Relaxed surfaces of Y5NiS4 (C2/m)

Miller indices refer to the conventional cell with roughly a = 13.2 Å, b = 3.9 Å, c = 9.7 Å, beta = 120.0°. A slab's termination, or an adsorbate's site, needn't be the most stable one. Unless it was free, the lattice is the bulk crystal's, which may come from another functional.

A (31-2) slab (3 Ni, 12 S and 15 Y atoms), relaxed in r2SCAN:
30
Lattice="8.7805 0 0 -0.0427 8.8259 0 0 0 20.9998" pbc="T T F"
S 5.368 1.786 7.576
S 7.048 5.362 7.6
S 3.594 7.145 7.641
S 0.077 8.786 7.594
Y 2.721 0.975 7.817
Ni 1.868 3.571 7.828
Y 4.386 4.434 7.838
Y 0.983 6.16 7.831
Y 8.041 2.702 7.905
Y 6.223 7.976 7.875
Y 0.163 0.12 10.493
S 2.869 0.913 10.491
Y 5.56 1.861 10.513
Ni 8.077 2.706 10.5
Y 1.814 3.552 10.486
S 4.505 4.5 10.509
Y 7.211 5.293 10.507
S 1.034 6.32 10.505
Y 3.666 7.119 10.5
S 6.297 7.919 10.494
Y 8.113 2.711 13.094
Y 1.109 6.263 13.125
Y 2.988 0.979 13.162
Ni 5.506 1.842 13.171
Y 4.653 4.438 13.183
Y 6.349 8.079 13.169
S 0.326 0.051 13.4
S 2.006 3.627 13.424
S 7.254 5.453 13.405
S 3.737 7.093 13.359

A (31-2) slab with CO added as an adsorbate (1 C, 3 Ni, 1 O, 12 S and 15 Y atoms), relaxed in r2SCAN with the first 20 atoms held:
32
Lattice="8.7805 0 0 -0.0427 8.8259 0 0 0 20.9998" pbc="T T F"
S 5.368 1.786 6.326
S 0.077 8.786 6.344
S 7.048 5.362 6.35
S 3.594 7.145 6.391
Y 2.721 0.975 6.567
Ni 1.868 3.571 6.578
Y 4.386 4.434 6.588
Y 0.983 6.16 6.581
Y 6.223 7.976 6.625
Y 8.041 2.702 6.655
Y 0.163 0.12 9.243
S 2.869 0.913 9.241
Ni 8.077 2.706 9.25
Y 1.814 3.552 9.236
Y 3.666 7.119 9.25
S 6.297 7.919 9.244
Y 5.56 1.861 9.263
S 4.505 4.5 9.259
Y 7.211 5.293 9.257
S 1.034 6.32 9.255
Y 8.071 2.709 11.849
Y 2.99 1.004 11.92
Y 1.096 6.273 11.873
Y 6.331 8.092 11.919
Ni 5.519 1.795 12.008
Y 4.6 4.527 12.016
S 0.329 0.054 12.128
S 1.962 3.64 12.141
S 7.26 5.466 12.112
S 3.702 7.141 12.124
C 5.296 2.625 13.476
O 4.998 3.589 14.175
